Relaxed crystal structures

Ni2Pu3B2N3 (I4/mmm), relaxed in r2SCAN:
{"group": "I4/mmm", "cell": {"a": 3.511, "c": 20.133}, "sites": [["Ni", "4d", 0, 0.5, 0.25], ["Pu", "2a", 0, 0, 0], ["Pu", "4e", 0, 0, 0.3744], ["B", "4e", 0, 0, 0.1918], ["N", "2b", 0, 0, 0.5], ["N", "4e", 0, 0, 0.1184]]}
